Relaxed structures from a DFT study of gaseous Rh(C4H6); name: (butadiene)rhodium

They can include metastable forms and fragments. An ion may have rearranged or come apart. Learned potentials proposed many of the starting structures.

The neutral form of Rh(C4H6) (4 C, 6 H and 1 Rh atoms, doublet), relaxed in ωB97X-D3(BJ):
11
pbc="F F F"
Rh -0.687 -1.329 0.494
C -1.256 0.338 -0.846
C -0.61 0.758 0.321
C 0.682 0.24 0.726
C 1.376 -0.716 -0.021
H -2.277 0.666 -1.01
H -0.704 0.078 -1.743
H -1.147 1.364 1.045
H 1.024 0.494 1.725
H 2.268 -1.154 0.414
H 1.332 -0.738 -1.105

The cation of Rh(C4H6) (4 C, 6 H and 1 Rh atoms, charge +1, singlet), relaxed in ωB97X-D3(BJ):
11
pbc="F F F"
Rh -0.617 -1.283 0.467
C -1.175 0.238 -0.813
C -0.602 0.801 0.359
C 0.684 0.323 0.748
C 1.28 -0.673 -0.071
H -2.244 0.364 -0.959
H -0.605 0.12 -1.729
H -1.185 1.389 1.06
H 1.062 0.556 1.738
H 2.099 -1.248 0.353
H 1.302 -0.587 -1.153

The anion of Rh(C4H6) (4 C, 6 H and 1 Rh atoms, charge -1, singlet), relaxed in ωB97X-D3(BJ):
11
pbc="F F F"
Rh -1.238 0.17 0.779
C 0.609 -0.917 1.456
C 0.382 -0.723 0.054
C 0.251 0.636 -0.452
C -0.861 0.953 -1.298
H 1.213 -0.194 2.004
H 0.707 -1.94 1.819
H 0.198 -1.58 -0.599
H 0.922 1.425 -0.105
H -1.24 0.198 -1.987
H -0.943 1.973 -1.671
